Relaxed structures: Pa-3 PdSb2(111) on P63/mmc Ru(0001)

1 cell of PdSb2(111) on 12 of Ru(0001), with [10-1] along [1-100]; the film is strained by +1.8% and +1.8% in the plane and −1.8% along its normal. The learned potential PET-MAD placed the film on the substrate, for up to three pairs of terminations. DFT then relaxed up to 6 Å on each side of the interface, with the rest of the substrate held and the rest of the film rigid, and the same atoms of each slab alone.

The interface (16 Pd, 72 Ru and 32 Sb atoms), relaxed in r2SCAN+rVV10:
120
Lattice="0 9.3502 0 -8.0975 -4.6751 0 0 0 40.32" pbc="T T F"
Ru -8.097 -3.118 7.181
Ru -6.747 -0.78 7.181
Ru -4.048 -0.78 7.181
Ru -8.097 1.557 7.181
Ru -5.397 1.557 7.181
Ru -2.698 1.557 7.181
Ru -6.747 3.895 7.181
Ru -4.048 3.895 7.181
Ru -1.349 3.895 7.181
Ru -5.397 6.232 7.181
Ru -2.698 6.232 7.181
Ru -1.349 8.57 7.181
Ru -6.748 -3.896 9.233
Ru -5.398 -1.558 9.233
Ru -2.699 -1.558 9.233
Ru -6.748 0.78 9.233
Ru -4.049 0.78 9.233
Ru -1.349 0.779 9.233
Ru -5.398 3.117 9.233
Ru -2.699 3.117 9.233
Ru 0 3.117 9.233
Ru -4.049 5.455 9.233
Ru -1.349 5.455 9.233
Ru 0 7.792 9.233
Ru -5.399 -3.118 11.385
Ru -6.749 -0.78 11.385
Ru -4.049 -0.78 11.385
Ru -1.35 -0.78 11.385
Ru -5.399 1.557 11.385
Ru -2.7 1.557 11.385
Ru -0.001 1.557 11.385
Ru -6.749 3.895 11.385
Ru -4.049 3.895 11.385
Ru -1.35 3.895 11.385
Ru -2.7 6.232 11.385
Ru -0.001 6.232 11.385
Ru -5.399 -1.56 13.54
Ru -2.7 -1.558 13.522
Ru -6.742 0.775 13.531
Ru -4.046 0.777 13.533
Ru -1.346 0.777 13.53
Ru -8.096 3.115 13.533
Ru -5.391 3.115 13.526
Ru -2.701 3.113 13.536
Ru -0.001 3.111 13.523
Ru -4.044 5.449 13.537
Ru -6.747 5.451 13.537
Ru -1.349 5.452 13.531
Ru -6.753 -0.789 15.648
Ru -8.094 1.555 15.644
Ru -6.727 3.886 15.649
Ru -2.699 6.241 15.647
Ru -8.095 -3.124 15.666
Ru -4.04 -0.781 15.667
Ru -1.353 -0.777 15.66
Ru -5.384 1.559 15.662
Ru -2.695 1.554 15.684
Ru -4.045 3.89 15.675
Ru -1.346 3.88 15.657
Ru -5.394 6.229 15.65
Ru -5.398 -1.534 17.714
Ru -2.69 -1.542 17.733
Ru -6.692 0.74 17.693
Ru -1.307 0.747 17.722
Ru -4.08 0.752 17.718
Ru -5.363 3.095 17.739
Ru -0.009 3.097 17.728
Ru -8.088 3.167 17.691
Ru -2.681 3.152 17.72
Ru -6.766 5.432 17.715
Ru -4.015 5.438 17.72
Ru -1.397 5.422 17.687
Sb -8.095 1.55 19.831
Pd -2.688 1.549 19.87
Pd -6.725 -0.764 19.996
Pd -6.775 3.904 19.994
Sb -5.394 6.233 20.008
Pd -2.683 6.197 19.999
Sb -2.731 -0.759 21.107
Sb -4.681 2.741 21.089
Sb -0.67 2.67 21.113
Sb -5.989 0.443 22.225
Sb -2.012 4.957 22.226
Sb -0.077 8.588 22.23
Sb -5.402 6.214 22.985
Pd -8.09 -3.111 23.513
Pd -4.027 -0.803 23.51
Pd -4.065 3.873 23.506
Pd -8.095 1.539 23.56
Sb -2.695 1.552 23.917
Sb -8.096 -0.798 24.863
Sb -6.067 2.713 24.861
Sb -2.029 7.386 24.861
Sb -5.403 -0.791 25.827
Sb -7.422 5.041 25.826
Sb -3.37 5.052 25.827
Sb -2.698 1.542 26.767
Pd -5.396 1.542 27.185
Pd -1.351 3.88 27.185
Pd -5.397 6.218 27.185
Pd -1.347 8.554 27.184
Sb -8.095 1.541 27.603
Sb -7.384 -1.932 28.558
Sb -5.441 3.897 28.565
Sb -3.364 7.337 28.556
Sb -4.75 0.312 29.45
Sb -0.609 0.382 29.451
Sb -2.735 3.931 29.452
Sb -8.095 1.54 30.495
Pd -2.702 1.542 30.654
Pd -6.685 -0.781 30.914
Pd -6.796 3.922 30.919
Pd -2.711 6.155 30.91
Sb -5.391 6.217 31.715
Sb -2.619 -0.752 32.098
Sb -4.722 2.611 32.108
Sb -0.76 2.762 32.1
Sb -8.025 -4.518 33.167
Sb -5.291 -0.203 33.175
Sb -2.898 4.655 33.168

The strained slab of Pa-3 PdSb2(111) alone (16 Pd and 32 Sb atoms), relaxed in r2SCAN+rVV10:
48
Lattice="0 9.3502 0 -8.0975 -4.6751 0 0 0 26.88" pbc="T T F"
Sb -0.002 6.229 6.579
Pd -6.761 -0.728 7.123
Pd -2.683 1.541 7.091
Pd -6.769 3.815 7.123
Pd -2.642 6.204 7.121
Sb -5.393 6.191 7.174
Sb -2.821 -0.789 8.201
Sb -0.618 2.626 8.198
Sb -4.623 2.839 8.198
Sb -0.147 8.53 9.246
Sb -5.996 0.543 9.258
Sb -1.926 4.943 9.255
Sb -5.405 6.223 10.03
Pd -8.084 -3.118 10.595
Pd -4.044 -0.796 10.596
Pd -8.085 1.549 10.645
Pd -4.041 3.897 10.599
Sb -2.696 1.55 11.024
Sb -8.089 -0.791 11.966
Sb -6.06 2.72 11.964
Sb -2.021 7.393 11.964
Sb -5.396 -0.784 12.93
Sb -7.414 5.048 12.929
Sb -3.363 5.059 12.93
Sb -2.691 1.549 13.871
Pd -5.389 1.549 14.288
Pd -1.344 3.887 14.289
Pd -5.39 6.225 14.289
Pd -1.34 8.561 14.287
Sb -8.088 1.548 14.706
Sb -7.376 -1.925 15.661
Sb -5.434 3.904 15.668
Sb -3.356 7.344 15.66
Sb -4.743 0.319 16.553
Sb -0.602 0.389 16.554
Sb -2.728 3.938 16.555
Sb -8.088 1.547 17.598
Pd -2.695 1.549 17.757
Pd -6.678 -0.773 18.017
Pd -6.789 3.929 18.023
Pd -2.704 6.162 18.013
Sb -5.384 6.224 18.818
Sb -2.611 -0.745 19.201
Sb -4.715 2.618 19.212
Sb -0.752 2.769 19.203
Sb -8.017 -4.511 20.27
Sb -5.284 -0.196 20.279
Sb -2.891 4.663 20.271

The interface (16 Pd, 72 Ru and 32 Sb atoms), relaxed in r2SCAN+rVV10:
120
Lattice="0 9.3502 0 -8.0975 -4.6751 0 0 0 40.32" pbc="T T F"
Ru -8.097 -3.118 7.161
Ru -6.747 -0.78 7.161
Ru -4.048 -0.78 7.161
Ru -8.097 1.557 7.161
Ru -5.397 1.557 7.161
Ru -2.698 1.557 7.161
Ru -6.747 3.895 7.161
Ru -4.048 3.895 7.161
Ru -1.349 3.895 7.161
Ru -5.397 6.232 7.161
Ru -2.698 6.232 7.161
Ru -1.349 8.57 7.161
Ru -6.748 -3.896 9.213
Ru -5.398 -1.558 9.213
Ru -2.699 -1.558 9.213
Ru -6.748 0.78 9.213
Ru -4.049 0.78 9.213
Ru -1.349 0.779 9.213
Ru -5.398 3.117 9.213
Ru -2.699 3.117 9.213
Ru 0 3.117 9.213
Ru -4.049 5.455 9.213
Ru -1.349 5.455 9.213
Ru 0 7.792 9.213
Ru -5.399 -3.118 11.364
Ru -6.749 -0.78 11.364
Ru -4.049 -0.78 11.364
Ru -1.35 -0.78 11.364
Ru -5.399 1.557 11.364
Ru -2.7 1.557 11.364
Ru -0.001 1.557 11.364
Ru -6.749 3.895 11.364
Ru -4.049 3.895 11.364
Ru -1.35 3.895 11.364
Ru -2.7 6.232 11.364
Ru -0.001 6.232 11.364
Ru -6.756 -3.888 13.521
Ru -8.088 -1.57 13.522
Ru -5.405 -1.557 13.518
Ru -6.753 0.778 13.504
Ru -4.04 0.78 13.509
Ru -1.346 0.779 13.502
Ru -5.397 3.113 13.509
Ru -2.694 3.105 13.509
Ru -4.057 5.457 13.499
Ru -1.339 5.456 13.514
Ru -2.685 7.797 13.516
Ru -0.004 7.79 13.52
Ru -5.403 -3.118 15.635
Ru -6.764 -0.763 15.638
Ru -4.055 -0.782 15.612
Ru -5.404 1.522 15.615
Ru -8.061 1.564 15.637
Ru -6.742 3.895 15.619
Ru -4.027 3.895 15.586
Ru -1.347 3.892 15.621
Ru -2.703 6.235 15.605
Ru -1.327 -0.76 15.653
Ru -2.682 1.531 15.658
Ru -0.021 1.549 15.682
Ru -5.398 -1.548 17.643
Ru -5.347 3.083 17.588
Ru -1.333 5.483 17.618
Ru -6.741 -3.873 17.743
Ru -4.05 0.766 17.703
Ru -2.744 3.078 17.717
Ru -4.036 5.449 17.674
Ru -2.685 7.788 17.694
Ru -8.074 -1.554 17.768
Ru -6.725 0.766 17.794
Ru -1.357 0.766 17.767
Ru -0.001 7.77 17.765
Sb -4.169 -2.333 19.782
Sb -6.386 3.762 19.764
Sb -1.532 4.146 19.767
Sb -3.434 1.72 20.109
Sb -7.517 -2.749 20.166
Sb -1.302 7.75 20.162
Sb -6.613 0.619 20.87
Pd -1.383 0.689 21.653
Pd -5.461 -1.671 21.888
Pd -5.344 2.933 21.914
Pd -1.236 5.425 21.92
Sb -3.976 5.244 22.288
Sb -3.359 -0.508 23.141
Sb -1.358 2.99 23.191
Sb -7.411 4.253 23.174
Sb -6.784 -1.614 24.16
Sb -4.669 1.794 24.167
Sb -0.623 6.618 24.167
Sb -4.036 5.387 25.101
Pd -6.736 0.713 25.518
Pd -2.686 3.048 25.517
Pd -6.734 5.39 25.519
Pd -2.687 7.724 25.518
Sb -1.336 0.711 25.936
Sb -4.709 -0.458 26.877
Sb -6.732 3.054 26.875
Sb -0.666 4.215 26.875
Sb -6.061 -2.787 27.841
Sb -4.04 3.049 27.841
Sb -2.005 6.553 27.84
Sb -1.337 0.713 28.782
Pd -8.082 -1.615 29.197
Pd -4.045 0.712 29.199
Pd -8.075 3.043 29.197
Pd -4.034 5.389 29.156
Sb -6.735 0.713 29.777
Sb -3.905 -1.646 30.556
Sb -2.097 4.113 30.557
Sb -6.104 4.34 30.555
Sb -7.481 -2.691 31.581
Sb -3.418 1.763 31.587
Sb -1.21 7.739 31.583
Sb -6.737 0.709 32.639
Pd -5.369 -1.691 32.704
Pd -1.337 0.712 32.673
Pd -5.345 3.093 32.706
Pd -1.402 5.405 32.702
Sb -4.038 5.385 33.203

The strained slab of Pa-3 PdSb2(111) alone (16 Pd and 32 Sb atoms), relaxed in r2SCAN+rVV10:
48
Lattice="0 9.3502 0 -8.0975 -4.6751 0 0 0 26.88" pbc="T T F"
Sb -4.275 -0.518 6.691
Sb -6.9 3.764 6.69
Sb -1.123 3.773 6.672
Sb -1.476 7.768 7.683
Sb -7.358 -2.879 7.766
Sb -3.291 2.002 7.755
Sb -6.71 0.726 8.163
Pd -5.328 -1.574 8.935
Pd -5.444 3.118 8.876
Pd -1.321 5.329 8.853
Pd -1.344 0.722 9.118
Sb -4.019 5.416 9.273
Sb -3.409 -0.463 10.343
Sb -1.328 3.126 10.339
Sb -7.376 4.196 10.33
Sb -6.717 -1.585 11.229
Sb -4.74 1.907 11.207
Sb -0.658 6.536 11.193
Sb -4.035 5.399 12.171
Pd -6.735 0.725 12.589
Pd -2.686 3.06 12.588
Pd -6.733 5.402 12.589
Pd -2.686 7.736 12.589
Sb -1.335 0.723 13.007
Sb -4.708 -0.446 13.947
Sb -6.731 3.066 13.945
Sb -0.665 4.228 13.946
Sb -6.06 -2.774 14.912
Sb -4.039 3.061 14.912
Sb -2.005 6.565 14.911
Sb -1.336 0.726 15.853
Pd -4.034 5.401 16.227
Pd -8.081 -1.602 16.268
Pd -4.044 0.725 16.27
Pd -8.074 3.056 16.268
Sb -6.735 0.725 16.848
Sb -3.904 -1.633 17.627
Sb -2.096 4.125 17.628
Sb -6.104 4.352 17.626
Sb -7.481 -2.679 18.652
Sb -3.418 1.775 18.658
Sb -1.209 7.751 18.653
Sb -6.736 0.721 19.709
Pd -1.336 0.725 19.744
Pd -5.368 -1.679 19.775
Pd -5.344 3.106 19.777
Pd -1.401 5.417 19.772
Sb -4.037 5.397 20.274

The interface (16 Pd, 72 Ru and 32 Sb atoms), relaxed in r2SCAN+rVV10:
120
Lattice="0 9.3502 0 -8.0975 -4.6751 0 0 0 40.32" pbc="T T F"
Ru -8.097 -3.118 6.749
Ru -6.747 -0.78 6.749
Ru -4.048 -0.78 6.749
Ru -8.097 1.557 6.749
Ru -5.397 1.557 6.749
Ru -2.698 1.557 6.749
Ru -6.747 3.895 6.749
Ru -4.048 3.895 6.749
Ru -1.349 3.895 6.749
Ru -5.397 6.232 6.749
Ru -2.698 6.232 6.749
Ru -1.349 8.57 6.749
Ru -6.748 -3.896 8.801
Ru -5.398 -1.558 8.801
Ru -2.699 -1.558 8.801
Ru -6.748 0.78 8.801
Ru -4.049 0.78 8.801
Ru -1.349 0.779 8.801
Ru -5.398 3.117 8.801
Ru -2.699 3.117 8.801
Ru 0 3.117 8.801
Ru -4.049 5.455 8.801
Ru -1.349 5.455 8.801
Ru 0 7.792 8.801
Ru -5.399 -3.118 10.952
Ru -6.749 -0.78 10.952
Ru -4.049 -0.78 10.952
Ru -1.35 -0.78 10.952
Ru -5.399 1.557 10.952
Ru -2.7 1.557 10.952
Ru -0.001 1.557 10.952
Ru -6.749 3.895 10.952
Ru -4.049 3.895 10.952
Ru -1.35 3.895 10.952
Ru -2.7 6.232 10.952
Ru -0.001 6.232 10.952
Ru -8.095 -1.557 13.095
Ru -5.391 -1.562 13.098
Ru -6.75 0.773 13.102
Ru -4.04 0.775 13.102
Ru -1.349 0.775 13.097
Ru -5.396 3.12 13.102
Ru -2.697 3.117 13.092
Ru -1.348 5.449 13.099
Ru -6.739 5.453 13.098
Ru -4.047 5.455 13.103
Ru -2.697 7.788 13.103
Ru 0.001 7.789 13.093
Ru -8.094 -3.118 15.215
Ru -6.741 -0.802 15.23
Ru -4.048 -0.795 15.232
Ru -5.396 1.556 15.2
Ru -2.679 1.564 15.227
Ru -6.756 3.9 15.228
Ru -4.029 3.897 15.23
Ru -1.338 3.893 15.237
Ru -5.393 6.228 15.244
Ru -2.691 6.229 15.247
Ru -0.006 6.235 15.229
Ru -1.347 8.569 15.237
Ru -6.745 -3.884 17.281
Ru -5.357 -1.592 17.315
Ru -2.687 -1.496 17.285
Ru -6.765 0.768 17.252
Ru -4.019 0.764 17.252
Ru -1.329 0.767 17.279
Ru -5.386 3.145 17.252
Ru -2.678 3.137 17.304
Ru -0.009 3.104 17.284
Ru -4.097 5.419 17.289
Ru -1.284 5.41 17.292
Ru -0.022 7.78 17.3
Pd -2.686 6.238 19.387
Pd -6.805 -0.737 19.46
Pd -2.704 1.493 19.462
Sb -5.399 1.559 19.481
Pd -6.69 3.919 19.457
Sb -4.746 -1.933 20.451
Sb -2.691 3.87 20.462
Sb -0.647 7.418 20.479
Sb -1.966 0.317 21.605
Sb -0.095 3.872 21.606
Sb -6.03 5.161 21.593
Sb -5.404 1.553 22.421
Pd -4.05 -0.782 22.875
Pd -4.045 3.892 22.877
Pd 0 6.233 22.887
Pd -8.094 -3.126 22.951
Sb -2.701 6.233 23.291
Sb -6.066 -1.949 24.236
Sb -2.027 2.724 24.236
Sb -8.095 3.891 24.238
Sb -7.421 0.38 25.201
Sb -3.369 0.39 25.202
Sb -5.402 3.897 25.202
Sb -2.697 6.23 26.143
Pd -5.396 1.557 26.561
Pd -1.346 3.892 26.559
Pd -5.395 6.231 26.56
Pd -1.35 8.569 26.561
Sb -8.094 -3.121 26.978
Sb -5.393 -0.788 27.916
Sb -7.426 2.73 27.911
Sb -3.363 2.726 27.911
Sb -2.704 -0.755 28.865
Sb -4.74 5.035 28.86
Sb -0.643 5.059 28.861
Sb 0 1.556 29.853
Pd -2.699 6.229 30.132
Pd -6.747 -0.77 30.242
Pd -2.711 1.549 30.242
Pd -6.737 3.885 30.242
Sb -5.398 1.558 30.742
Sb -4.695 -1.962 31.536
Sb -2.702 3.92 31.535
Sb -0.697 7.382 31.538
Sb -7.833 0.177 32.544
Sb -2.997 0.143 32.55
Sb -5.373 4.344 32.553
Sb -5.4 1.549 33.618

The strained slab of Pa-3 PdSb2(111) alone (16 Pd and 32 Sb atoms), relaxed in r2SCAN+rVV10:
48
Lattice="0 9.3502 0 -8.0975 -4.6751 0 0 0 28" pbc="T T F"
Pd -2.664 6.206 6.848
Pd -6.663 -0.743 6.951
Sb -5.44 1.527 7.028
Pd -2.852 1.555 6.955
Pd -6.691 3.787 6.962
Sb -4.606 -1.894 7.983
Sb -2.793 3.905 7.995
Sb -0.638 7.31 8
Sb -1.965 0.302 9.03
Sb -0.096 3.898 9.033
Sb -6.009 5.172 9.033
Sb -5.402 1.556 9.88
Pd -8.086 -3.117 10.4
Pd -4.021 -0.788 10.38
Pd -4.04 3.908 10.383
Pd 0.001 6.238 10.385
Sb -2.694 6.233 10.828
Sb -6.057 -1.943 11.74
Sb -2.018 2.73 11.74
Sb -8.086 3.896 11.742
Sb -7.411 0.385 12.705
Sb -3.36 0.396 12.706
Sb -5.393 3.903 12.706
Sb -2.688 6.236 13.647
Pd -5.387 1.562 14.064
Pd -1.337 3.898 14.063
Pd -5.386 6.236 14.064
Pd -1.341 8.574 14.065
Sb -8.085 -3.115 14.482
Sb -5.384 -0.783 15.42
Sb -7.417 2.735 15.415
Sb -3.353 2.731 15.415
Sb -2.695 -0.749 16.369
Sb -4.731 5.041 16.364
Sb -0.634 5.065 16.365
Sb -8.089 -3.114 17.357
Pd -2.69 6.234 17.636
Pd -6.737 -0.764 17.746
Pd -2.702 1.554 17.746
Pd -6.728 3.891 17.746
Sb -5.389 1.563 18.246
Sb -4.686 -1.956 19.04
Sb -2.693 3.925 19.039
Sb -0.688 7.387 19.042
Sb -7.824 0.183 20.048
Sb -2.988 0.149 20.054
Sb -5.364 4.35 20.057
Sb -5.391 1.555 21.122
